Relaxed structures from a DFT study of these cases:
- a Si vacancy with added 3 H near the interface of SiO2 on the polar faces of 4H-SiC
- a Si vacancy near the interface of SiO2 on the polar faces of 4H-SiC

They can include metastable forms and reference structures, such as a clean host or a free molecule. Learned potentials proposed many of the starting structures, and made any amorphous part.

A periodic cell (C91H11O63Si119, charge +3), relaxed in r2SCAN:
284
Lattice="11.0972 0 0 -0.4268 11.089 0 -0.8096 0.6209 25.9901" pbc="T T T"
C 4.056 4.635 0.486
C 4.927 1.634 0.626
C 3.174 7.628 0.605
C 10.851 0.111 0.737
C 7.964 1.043 0.697
C 1.883 2.386 0.734
C 0.958 5.289 0.68
C 6.165 6.861 0.679
C 8.281 9.028 0.68
C 2.317 10.564 0.732
C 10.007 3.046 0.755
C 7.025 3.886 0.753
C 9.195 6.053 0.766
C 0.191 8.292 0.776
C 5.302 9.817 0.759
Si 3.621 2.904 1.213
Si 2.757 5.87 1.152
Si 7.024 10.326 1.245
Si 6.58 2.175 1.327
Si 5.729 5.135 1.276
Si 7.844 7.343 1.339
Si 4.875 8.092 1.314
Si 1.902 8.831 1.322
Si 4.026 11.048 1.34
Si 1.455 0.664 1.355
Si 0.59 3.572 1.365
Si 8.728 4.308 1.368
Si -0.225 6.613 1.426
Si 9.979 9.509 1.357
Si 9.63 1.364 1.474
C 3.619 2.897 3.142
C 2.747 5.843 3.105
C 1.468 0.67 3.237
C 6.597 2.146 3.212
C 0.616 3.609 3.24
C 8.735 4.356 3.239
C 5.727 5.109 3.177
C 7.882 7.315 3.215
C 4.88 8.07 3.198
C 1.907 8.807 3.213
C 10.003 9.521 3.238
C 7.037 10.31 3.169
C 4.035 11.034 3.222
C 9.602 1.387 3.309
C -0.221 6.57 3.265
Si 6.166 0.429 3.847
Si 3.181 1.181 3.84
Si 5.304 3.386 3.825
Si 2.338 4.126 3.804
Si 7.434 5.593 3.842
Si 4.447 6.344 3.812
Si 1.5 7.081 3.839
Si 6.586 8.575 3.825
Si 0.208 1.896 3.905
Si 8.295 2.632 3.875
Si 10.441 4.844 3.876
Si 9.58 7.814 3.878
Si 3.606 9.31 3.855
Si 0.619 10.033 3.865
Si 8.724 10.754 3.882
C 6.171 0.414 5.738
C 3.183 1.172 5.742
C 5.314 3.376 5.724
C 2.342 4.123 5.714
C 7.444 5.595 5.731
C 4.454 6.343 5.717
C 1.494 7.074 5.73
C 6.591 8.563 5.725
C 3.61 9.302 5.75
C 0.201 1.898 5.779
C 8.297 2.631 5.755
C 10.443 4.85 5.754
C 9.589 7.808 5.755
C 0.621 10.033 5.757
C 8.726 10.755 5.762
Si 5.733 5.103 6.349
Si 1.484 0.668 6.394
Si 9.582 1.395 6.378
Si 6.589 2.132 6.369
Si 3.614 2.889 6.375
Si 0.641 3.626 6.371
Si 8.731 4.359 6.365
Si 2.762 5.837 6.369
Si -0.212 6.576 6.364
Si 7.872 7.324 6.354
Si 4.887 8.064 6.377
Si 1.906 8.8 6.377
Si 10.014 9.533 6.391
Si 7.021 10.277 6.386
Si 4.037 11.027 6.38
C 8.732 4.36 8.243
C 5.729 5.107 8.228
C -0.21 6.585 8.24
C 7.869 7.334 8.225
C 1.478 0.675 8.284
C 9.577 1.395 8.252
C 6.582 2.125 8.253
C 3.612 2.892 8.275
C 0.643 3.63 8.251
C 2.756 5.84 8.26
C 4.887 8.065 8.29
C 1.898 8.805 8.26
C 10.006 9.54 8.275
C 7.017 10.284 8.273
C 4.032 11.029 8.271
Si 6.997 3.851 8.837
Si 9.171 6.115 8.83
Si 7.88 0.915 8.92
Si 4.883 1.656 8.938
Si 1.913 2.402 8.924
Si 10.042 3.107 8.855
Si 4.037 4.613 8.915
Si 1.056 5.343 8.911
Si 6.179 6.818 8.88
Si 3.17 7.564 8.9
Si 0.196 8.304 8.9
Si 8.294 9.045 8.907
Si 5.312 9.8 8.917
Si 2.334 10.523 8.912
Si -0.661 11.268 8.909
C 10.053 3.097 10.718
C 6.993 3.828 10.688
C 9.181 6.12 10.68
C 7.893 0.93 10.832
C 1.907 2.419 10.829
C 4.041 4.624 10.822
C 1.045 5.333 10.821
C 6.279 6.724 10.753
C 3.042 7.536 10.776
C 0.166 8.308 10.791
C 8.284 9.048 10.805
C 5.339 9.929 10.8
C 2.323 10.532 10.803
C -0.67 11.283 10.799
C 4.872 1.679 10.868
Si 8.727 4.364 11.116
H 5.567 7.391 11.231
H 3.992 7.826 11.204
H 5.13 8.958 11.232
Si 1.466 0.689 11.421
Si 5.783 5.061 11.406
Si -0.254 6.566 11.411
Si 7.913 7.299 11.417
Si 1.853 8.818 11.43
Si 9.996 9.556 11.409
Si 9.587 1.44 11.473
Si 6.607 2.162 11.463
Si 3.595 2.924 11.512
Si 0.594 3.628 11.474
Si 2.742 5.833 11.468
Si 7.037 10.304 11.473
Si 4.007 11.043 11.494
C 8.741 4.344 12.84
C 1.474 0.692 13.273
C 5.82 5.087 13.285
C -0.282 6.54 13.31
C 7.901 7.28 13.319
C 1.874 8.809 13.305
C 10.015 9.571 13.273
C 9.584 1.463 13.442
C 6.622 2.181 13.389
C 0.563 3.635 13.418
C 2.786 5.87 13.37
C 7.021 10.28 13.367
C 4.012 11 13.412
C 3.58 2.936 13.47
Si 7.638 5.446 13.839
Si 8.352 2.89 13.912
Si 10.193 4.805 13.881
Si 1.425 7.084 13.927
Si 9.614 7.836 13.885
C 4.934 8.071 13.872
Si 0.613 10.064 13.908
Si 6.166 0.438 14.002
Si 3.157 1.169 13.985
Si 0.227 1.886 14.024
Si 5.344 3.408 13.991
Si 4.539 6.26 13.998
Si 8.743 10.793 13.97
Si 2.24 4.205 14.072
Si 6.721 8.554 14.098
Si 3.514 9.276 14.087
C 8.717 4.416 15.174
H 1.27 7.15 15.374
O 9.617 7.98 15.509
O 0.675 10.23 15.546
O 6.042 0.445 15.607
O 2.959 1.039 15.61
O 5.528 3.578 15.616
O 4.752 6.069 15.612
O 8.796 10.554 15.596
O 0.442 1.677 15.672
O 1.98 4.489 15.676
O 7.097 8.588 15.701
O 3.273 8.963 15.695
Si 8.597 9.05 16.209
Si 1.537 0.558 16.257
H 8.698 4.453 16.261
Si 5.178 4.831 16.587
H 10.426 1.805 17.147
Si 2.391 5.104 17.138
O 2.46 6.722 17.126
Si 6.226 0.77 17.177
Si 3.069 8.228 17.17
O 7.463 1.799 17.306
O 3.855 4.487 17.44
O 6.267 5.227 17.695
O 4.896 1.486 17.774
O 4.556 8.19 17.775
O 8.866 8.996 17.768
O 1.238 11.498 17.847
O 6.088 10.423 17.878
O 10.019 1.53 17.979
O 2.067 9.084 18.099
O 1.48 4.548 18.349
Si 8.608 2.167 18.394
O 8.733 3.789 18.514
Si 5.597 9.072 18.636
O 8.97 6.495 18.705
Si 8.425 8 18.971
O 6.812 8.08 19.009
Si 1.469 10.319 18.971
Si 4.555 2.212 19.192
O 2.986 2.575 19.32
Si 5.891 5.03 19.308
O 5.475 3.484 19.493
Si 8.718 5.089 19.488
Si 1.872 3.676 19.68
O 0.046 10.031 19.66
O 8.139 1.466 19.778
H 4.847 5.949 19.753
O 4.86 9.531 19.985
O 0.522 2.972 20.233
O 7.25 5.239 20.158
O 2.504 10.644 20.191
O 4.975 1.135 20.313
O 9.042 8.587 20.331
O 9.821 4.882 20.643
Si 4.06 10.736 20.679
Si 10.081 9.716 20.835
O 2.422 4.647 20.889
Si 8.653 1.184 21.277
Si -0.527 3.607 21.305
O 9.245 11.011 21.325
O 9.489 2.5 21.742
O 1.054 6.717 21.746
O -0.219 9.067 22.094
O 7.342 0.932 22.22
Si 1.636 5.258 22.168
O 4.516 10.634 22.235
O 0.389 4.241 22.516
Si 0.198 7.664 22.736
Si 5.614 11.509 23.053
O 9.959 6.821 23.178
O 2.515 5.524 23.512
O 5.216 1.551 23.835
O 1.135 7.923 24.047
O 8.816 4.469 24.084
O 4.119 3.705 24.211
O 9.759 2.03 24.302
O 5.087 5.987 24.302
O 3.945 8.186 24.254
O 6.702 8.228 24.272
O 2.402 10.125 24.32
O 8.715 10.365 24.318
O 6.155 10.643 24.306
O 0 11.232 24.312
O 2.606 1.601 24.352
Si 9.582 5.881 24.414
Si 3.679 5.18 24.574
Si 4.068 2.205 24.719
Si 2.445 8.566 24.732
Si 5.327 7.512 24.788
Si 7.319 9.668 24.805
Si 1.501 11.324 24.868
Si 9.634 11.62 24.851
Si 8.791 3.12 25.011
O 7.435 2.137 25.31
O -0.114 5.709 25.276
O 8.568 6.772 25.348
H 0.991 3.021 25.628
H 6.245 4.492 25.648
H -0.638 8.863 25.671
H 4.461 10.447 25.656

A periodic cell (C91H11O63Si119, net moment 1 μB), relaxed in r2SCAN:
284
Lattice="11.0972 0 0 -0.4268 11.089 0 -0.8096 0.6209 25.9901" pbc="T T T"
C 4.06 4.635 0.493
C 4.929 1.634 0.634
C 3.17 7.625 0.616
C 10.848 0.11 0.748
C 7.959 1.04 0.721
C 1.883 2.381 0.743
C 0.97 5.3 0.713
C 6.157 6.862 0.687
C 8.275 9.025 0.689
C 2.316 10.559 0.743
C 10.011 3.05 0.769
C 7.031 3.889 0.763
C 9.181 6.065 0.802
C 0.182 8.287 0.788
C 5.302 9.815 0.769
Si 3.623 2.898 1.219
Si 2.752 5.852 1.157
Si 6.594 2.174 1.333
Si 5.737 5.129 1.281
Si 7.852 7.32 1.339
Si 4.877 8.084 1.32
Si 1.894 8.817 1.329
Si 7.032 10.32 1.256
Si 4.031 11.041 1.348
Si 1.457 0.66 1.363
Si 0.603 3.578 1.368
Si 8.736 4.316 1.376
Si -0.227 6.584 1.42
Si 9.982 9.498 1.361
Si 9.631 1.364 1.479
C 3.618 2.897 3.147
C 2.749 5.842 3.112
C 1.466 0.668 3.243
C 6.594 2.15 3.22
C 0.616 3.608 3.247
C 8.734 4.355 3.249
C 5.727 5.11 3.182
C 7.875 7.318 3.222
C 4.877 8.071 3.204
C 1.904 8.804 3.218
C 9.999 9.52 3.242
C 7.033 10.31 3.177
C 4.033 11.035 3.227
C 9.6 1.388 3.315
C -0.223 6.57 3.273
Si 6.17 0.428 3.846
Si 3.182 1.178 3.841
Si 5.308 3.384 3.827
Si 2.338 4.123 3.806
Si 7.437 5.593 3.842
Si 4.447 6.341 3.811
Si 1.495 7.071 3.837
Si 6.59 8.57 3.824
Si 0.209 1.894 3.906
Si 8.297 2.631 3.878
Si 10.444 4.843 3.879
Si 9.582 7.804 3.873
Si 3.606 9.305 3.852
Si 0.617 10.026 3.864
Si 8.727 10.75 3.882
C 6.17 0.417 5.74
C 3.181 1.173 5.743
C 5.311 3.376 5.728
C 2.341 4.121 5.717
C 7.441 5.595 5.734
C 4.452 6.343 5.717
C 1.491 7.072 5.733
C 6.589 8.566 5.726
C 3.607 9.302 5.75
C 0.2 1.896 5.782
C 8.296 2.632 5.761
C 10.441 4.849 5.76
C 9.588 7.808 5.755
C 0.62 10.031 5.758
C 8.727 10.756 5.763
Si 5.727 5.106 6.344
Si 7.869 7.329 6.347
Si 1.481 0.668 6.393
Si 9.579 1.396 6.377
Si 6.585 2.137 6.369
Si 3.611 2.891 6.374
Si 0.638 3.627 6.371
Si 8.726 4.362 6.367
Si 2.759 5.838 6.364
Si -0.217 6.578 6.363
Si 4.884 8.066 6.367
Si 1.903 8.8 6.373
Si 10.011 9.533 6.389
Si 7.02 10.281 6.379
Si 4.034 11.029 6.374
C 8.728 4.362 8.248
C 5.722 5.105 8.222
C -0.214 6.584 8.243
C 7.87 7.34 8.218
C 1.48 0.67 8.285
C 9.579 1.395 8.252
C 6.582 2.128 8.256
C 3.612 2.887 8.277
C 0.642 3.627 8.251
C 2.752 5.833 8.256
C 4.883 8.069 8.282
C 1.9 8.801 8.259
C 10.011 9.538 8.276
C 7.024 10.288 8.264
C 4.032 11.028 8.267
Si 10.037 3.11 8.85
Si 6.988 3.861 8.837
Si 9.16 6.121 8.828
Si 7.879 0.921 8.912
Si 4.881 1.654 8.934
Si 1.909 2.401 8.919
Si 4.031 4.611 8.908
Si 1.049 5.343 8.905
Si 6.175 6.822 8.86
Si 3.166 7.557 8.888
Si 0.197 8.305 8.899
Si 8.294 9.05 8.898
Si 5.319 9.809 8.896
Si 2.334 10.521 8.909
Si -0.662 11.269 8.905
C 10.048 3.101 10.713
C 6.983 3.838 10.693
C 9.17 6.127 10.682
C 6.324 6.678 10.703
C 7.895 0.935 10.83
C 1.906 2.409 10.829
C 4.03 4.609 10.822
C 1.038 5.328 10.82
C 3.072 7.516 10.766
C 0.189 8.302 10.795
C 8.296 9.056 10.801
C 5.357 9.903 10.777
C 2.331 10.521 10.803
C -0.665 11.279 10.799
C 4.877 1.654 10.87
Si 8.728 4.361 11.11
H 4.078 7.727 11.113
H 5.208 8.873 11.087
Si 1.475 0.675 11.413
Si 5.756 5.076 11.414
Si -0.251 6.564 11.405
Si 7.895 7.321 11.421
Si 1.89 8.803 11.431
Si 10.014 9.549 11.401
Si 9.594 1.435 11.456
Si 6.606 2.158 11.457
Si 3.599 2.901 11.501
Si 0.597 3.618 11.459
Si 2.74 5.82 11.459
Si 7.045 10.304 11.457
Si 4.018 11.003 11.491
H 4.991 8.135 12.601
C 8.736 4.348 12.836
C 1.479 0.68 13.273
C 5.811 5.087 13.298
C -0.28 6.538 13.31
C 7.901 7.284 13.326
C 1.89 8.798 13.314
C 10.021 9.564 13.272
C 9.59 1.46 13.438
C 6.621 2.177 13.391
C 0.566 3.629 13.417
C 2.787 5.86 13.368
C 7.028 10.28 13.359
C 4.02 10.98 13.419
C 3.583 2.922 13.468
C 4.934 8.068 13.691
Si 7.637 5.443 13.821
Si 8.357 2.883 13.892
Si 10.197 4.797 13.862
Si 1.427 7.073 13.912
Si 9.61 7.824 13.871
Si 0.62 10.049 13.896
Si 8.742 10.788 13.948
Si 6.17 0.431 13.983
Si 3.164 1.151 13.972
Si 0.23 1.878 14.005
Si 5.347 3.406 13.978
Si 4.547 6.282 13.993
Si 2.248 4.196 14.053
Si 6.696 8.543 14.072
Si 3.537 9.24 14.125
C 8.723 4.407 15.162
H 1.274 7.135 15.361
O 9.596 7.97 15.505
O 0.661 10.22 15.544
O 6.052 0.439 15.601
O 2.96 1.03 15.605
O 5.51 3.579 15.616
O 4.753 6.093 15.617
O 8.784 10.547 15.586
O 0.438 1.667 15.669
O 1.998 4.475 15.673
O 7.064 8.59 15.688
O 3.24 8.996 15.735
Si 1.536 0.545 16.237
H 8.705 4.444 16.249
Si 8.569 9.041 16.18
Si 5.17 4.845 16.567
H 10.399 1.763 17.092
Si 2.395 5.106 17.123
O 2.447 6.723 17.136
Si 6.214 0.768 17.162
Si 3.048 8.236 17.169
O 7.449 1.797 17.322
O 3.861 4.505 17.453
O 6.265 5.226 17.687
O 8.838 8.991 17.748
O 4.885 1.492 17.761
O 4.531 8.186 17.8
O 1.24 11.484 17.837
O 6.062 10.428 17.889
O 10.018 1.54 17.954
O 2.049 9.057 18.144
O 1.48 4.55 18.338
Si 8.609 2.163 18.389
O 8.727 3.784 18.528
Si 5.576 9.073 18.641
O 8.956 6.495 18.711
Si 8.411 8.007 18.956
O 6.797 8.085 19.017
Si 1.464 10.32 18.973
Si 4.547 2.214 19.178
O 2.979 2.578 19.319
Si 5.88 5.03 19.29
O 5.467 3.484 19.491
Si 8.706 5.089 19.492
Si 1.868 3.686 19.671
H 4.84 5.948 19.743
O 0.041 10.053 19.676
O 8.161 1.455 19.777
O 4.853 9.533 19.999
O 0.514 2.984 20.22
O 7.235 5.238 20.153
O 2.5 10.659 20.194
O 4.974 1.138 20.297
O 9.037 8.595 20.312
O 9.809 4.883 20.649
Si 4.056 10.745 20.686
Si 10.078 9.71 20.845
O 2.42 4.653 20.88
Si 8.654 1.181 21.286
Si -0.527 3.611 21.308
O 9.239 11.002 21.339
O 9.496 2.497 21.736
O 1.046 6.71 21.75
O -0.23 9.044 22.093
O 7.333 0.943 22.209
Si 1.643 5.258 22.176
O 4.516 10.654 22.237
O 0.401 4.23 22.507
Si 0.191 7.646 22.759
Si 5.615 11.523 23.07
O 9.96 6.803 23.195
O 2.53 5.524 23.504
O 5.212 1.571 23.829
O 1.139 7.915 24.049
O 8.83 4.462 24.086
O 4.099 3.703 24.211
O 9.766 2.034 24.307
O 5.082 5.99 24.301
O 3.935 8.181 24.259
O 6.676 8.248 24.265
O 2.386 10.116 24.322
O 8.708 10.375 24.322
O 6.161 10.658 24.308
O -0.003 11.236 24.32
O 2.614 1.585 24.355
Si 9.587 5.879 24.461
Si 3.677 5.18 24.598
Si 4.066 2.208 24.742
Si 5.321 7.513 24.809
Si 2.441 8.561 24.759
Si 7.316 9.67 24.827
Si 1.496 11.318 24.891
Si 9.631 11.626 24.875
Si 8.796 3.123 25.032
O 7.444 2.142 25.312
O -0.096 5.664 25.273
O 8.544 6.764 25.343
H 0.992 3.014 25.638
H 6.253 4.499 25.659
H -0.646 8.862 25.682
H 4.459 10.446 25.667

A periodic cell (C91H11O63Si119, net moment 1 μB), relaxed in HSE06:
284
Lattice="11.0972 0 0 -0.4268 11.089 0 -0.8096 0.6209 25.9901" pbc="T T T"
C 4.058 4.633 0.506
C 3.167 7.623 0.632
C 7.962 1.045 0.734
C 4.932 1.633 0.652
C 0.968 5.298 0.725
C 6.154 6.861 0.705
C 8.271 9.029 0.705
C 10.849 0.112 0.771
C 1.885 2.38 0.763
C 10.013 3.05 0.794
C 7.031 3.889 0.781
C 9.182 6.066 0.808
C 0.181 8.288 0.807
C 5.304 9.816 0.784
C 2.316 10.559 0.764
Si 3.626 2.897 1.235
Si 2.75 5.85 1.173
Si 5.734 5.128 1.295
Si 4.875 8.085 1.334
Si 1.894 8.817 1.346
Si 7.033 10.325 1.273
Si 1.458 0.661 1.383
Si 6.596 2.174 1.353
Si 0.605 3.577 1.388
Si 8.736 4.317 1.393
Si -0.227 6.582 1.437
Si 7.852 7.32 1.35
Si 9.98 9.498 1.378
Si 4.033 11.042 1.364
Si 9.632 1.364 1.502
C 2.75 5.84 3.123
C 6.594 2.148 3.236
C 3.62 2.896 3.159
C 5.726 5.109 3.194
C 7.875 7.317 3.232
C 4.877 8.07 3.215
C 1.904 8.804 3.232
C 7.033 10.31 3.19
C 4.034 11.034 3.241
C 1.467 0.667 3.259
C 9.601 1.386 3.333
C 0.618 3.607 3.263
C 8.735 4.354 3.263
C -0.222 6.569 3.287
C 9.998 9.52 3.256
Si 5.308 3.383 3.838
Si 2.341 4.122 3.817
Si 7.438 5.592 3.85
Si 4.448 6.339 3.82
Si 1.496 7.069 3.846
Si 6.59 8.569 3.832
Si 6.17 0.427 3.858
Si 3.183 1.178 3.852
Si 0.209 1.894 3.919
Si 8.297 2.631 3.889
Si 10.444 4.842 3.89
Si 9.583 7.803 3.882
Si 3.607 9.304 3.863
Si 0.616 10.026 3.875
Si 8.726 10.748 3.895
C 6.169 0.413 5.747
C 5.312 3.374 5.735
C 2.343 4.12 5.724
C 7.443 5.592 5.738
C 4.454 6.34 5.723
C 1.494 7.071 5.738
C 6.59 8.562 5.73
C 3.181 1.172 5.751
C 0.199 1.895 5.791
C 8.295 2.629 5.768
C 10.443 4.847 5.767
C 9.589 7.806 5.76
C 3.608 9.3 5.755
C 0.618 10.031 5.764
C 8.725 10.753 5.771
Si 5.73 5.103 6.347
Si 7.872 7.325 6.348
Si 1.48 0.667 6.397
Si 9.578 1.393 6.381
Si 6.584 2.132 6.373
Si 3.612 2.89 6.38
Si 0.64 3.626 6.375
Si 8.728 4.358 6.368
Si 2.761 5.838 6.369
Si -0.214 6.577 6.363
Si 4.885 8.063 6.371
Si 1.902 8.799 6.375
Si 10.01 9.53 6.392
Si 7.018 10.275 6.384
Si 4.033 11.026 6.378
C 8.732 4.355 8.246
C 5.73 5.1 8.222
C -0.207 6.581 8.239
C 7.875 7.331 8.215
C 1.478 0.671 8.286
C 9.576 1.389 8.252
C 6.581 2.118 8.256
C 3.614 2.885 8.278
C 0.645 3.626 8.251
C 2.757 5.834 8.258
C 4.887 8.055 8.281
C 1.897 8.802 8.255
C 10.009 9.536 8.276
C 7.021 10.277 8.268
C 4.027 11.023 8.267
Si 10.041 3.103 8.844
Si 6.993 3.85 8.83
Si 9.17 6.114 8.818
Si 7.875 0.911 8.913
Si 4.88 1.648 8.935
Si 1.911 2.402 8.918
Si 4.037 4.61 8.906
Si 1.055 5.343 8.902
Si 6.188 6.812 8.856
Si 3.164 7.562 8.883
Si 0.195 8.303 8.893
Si 8.295 9.042 8.894
Si 5.311 9.794 8.894
Si 2.329 10.521 8.906
Si -0.664 11.267 8.902
C 10.056 3.093 10.704
C 6.989 3.832 10.681
C 9.187 6.114 10.668
C 6.278 6.743 10.723
C 5.356 9.999 10.748
C 7.891 0.922 10.827
C 1.908 2.414 10.823
C 4.045 4.617 10.814
C 1.056 5.336 10.812
C 3.062 7.551 10.758
C 0.173 8.302 10.786
C 8.293 9.04 10.793
C 2.317 10.525 10.798
C -0.668 11.277 10.793
C 4.873 1.66 10.867
Si 8.737 4.352 11.086
H 5.583 7.492 11.086
H 4.022 7.918 11.105
Si 1.468 0.682 11.403
Si 6.608 2.155 11.446
Si 5.782 5.074 11.387
Si 2.761 5.839 11.447
Si -0.246 6.559 11.39
Si 7.92 7.29 11.393
Si 1.861 8.811 11.419
Si 10.006 9.548 11.389
Si 9.594 1.431 11.451
Si 3.598 2.912 11.495
Si 0.604 3.623 11.45
Si 7.043 10.276 11.461
Si 3.994 11.008 11.499
H 4.97 8.243 12.581
C 8.74 4.345 12.81
C 1.476 0.686 13.261
C 5.819 5.093 13.272
C -0.277 6.535 13.291
C 7.905 7.279 13.301
C 1.885 8.804 13.301
C 10.018 9.565 13.256
C 9.587 1.46 13.426
C 6.623 2.181 13.377
C 0.567 3.633 13.404
C 2.793 5.869 13.351
C 7.027 10.279 13.353
C 4.013 10.987 13.418
C 3.582 2.932 13.456
C 4.931 8.092 13.665
Si 10.197 4.797 13.838
Si 7.643 5.441 13.794
Si 9.611 7.821 13.847
Si 8.359 2.886 13.868
Si 1.428 7.075 13.893
Si 0.616 10.055 13.88
Si 8.742 10.784 13.935
Si 6.169 0.436 13.972
Si 3.157 1.161 13.963
Si 0.227 1.882 13.993
Si 5.35 3.418 13.957
Si 2.249 4.207 14.036
Si 4.555 6.295 13.957
Si 6.7 8.541 14.05
Si 3.529 9.248 14.121
C 8.725 4.408 15.128
H 1.276 7.132 15.342
O 9.602 7.962 15.479
O 0.655 10.227 15.523
O 6.061 0.455 15.588
O 2.946 1.04 15.592
O 5.513 3.602 15.59
O 4.768 6.113 15.581
O 8.784 10.532 15.567
O 0.429 1.668 15.654
O 1.994 4.491 15.652
O 7.073 8.573 15.661
O 3.231 9.003 15.727
Si 1.525 0.548 16.22
H 8.71 4.446 16.213
Si 8.573 9.025 16.154
Si 5.173 4.868 16.536
H 10.394 1.78 17.081
Si 2.395 5.122 17.098
O 2.443 6.737 17.109
Si 6.212 0.772 17.15
Si 3.038 8.247 17.16
O 7.451 1.788 17.328
O 3.863 4.529 17.418
O 4.886 1.499 17.745
O 6.258 5.24 17.666
O 8.835 8.968 17.721
O 4.514 8.205 17.804
O 1.23 11.475 17.818
O 10.019 1.565 17.944
O 6.047 10.431 17.872
O 2.032 9.055 18.134
O 1.492 4.573 18.322
Si 8.609 2.169 18.388
O 8.712 3.791 18.517
Si 5.57 9.084 18.636
O 8.947 6.493 18.718
Si 8.405 8.006 18.942
O 6.793 8.098 19.004
Si 1.459 10.321 18.962
Si 4.54 2.224 19.156
O 2.975 2.596 19.294
Si 5.867 5.038 19.265
O 5.456 3.494 19.464
Si 8.69 5.086 19.491
Si 1.872 3.707 19.653
H 4.827 5.955 19.719
O 0.047 10.058 19.685
O 8.18 1.466 19.78
O 4.865 9.552 19.998
O 7.215 5.24 20.137
O 0.516 3.01 20.195
O 2.506 10.66 20.171
O 4.959 1.154 20.279
O 9.036 8.602 20.289
O 9.781 4.865 20.652
Si 4.056 10.761 20.674
Si 10.076 9.703 20.841
O 2.424 4.664 20.868
Si 8.665 1.177 21.287
Si -0.522 3.608 21.297
O 9.23 10.986 21.339
O 9.529 2.476 21.74
O 1.052 6.705 21.762
O -0.243 9.021 22.087
O 7.337 0.954 22.205
Si 1.652 5.253 22.172
O 4.516 10.682 22.224
O 0.412 4.226 22.489
Si 0.194 7.637 22.768
Si 5.62 11.533 23.066
O 9.972 6.79 23.219
O 2.537 5.502 23.503
O 5.22 1.571 23.843
O 8.832 4.459 24.12
O 1.146 7.917 24.052
O 4.111 3.7 24.234
O 9.757 2.031 24.332
O 5.075 5.995 24.319
O 3.932 8.185 24.281
O 6.672 8.25 24.295
O 2.378 10.116 24.344
O 6.168 10.656 24.294
O -0.002 11.249 24.346
O 2.624 1.582 24.377
O 8.71 10.376 24.352
Si 9.59 5.875 24.486
Si 3.678 5.176 24.61
Si 4.075 2.205 24.759
Si 5.315 7.516 24.83
Si 2.438 8.563 24.774
Si 7.312 9.676 24.842
Si 1.497 11.322 24.913
Si 9.631 11.628 24.9
Si 8.796 3.12 25.062
O 7.447 2.143 25.349
O -0.099 5.666 25.304
O 8.551 6.76 25.366
H 0.993 3.01 25.659
H 6.252 4.498 25.677
H -0.646 8.864 25.703
H 4.464 10.447 25.682
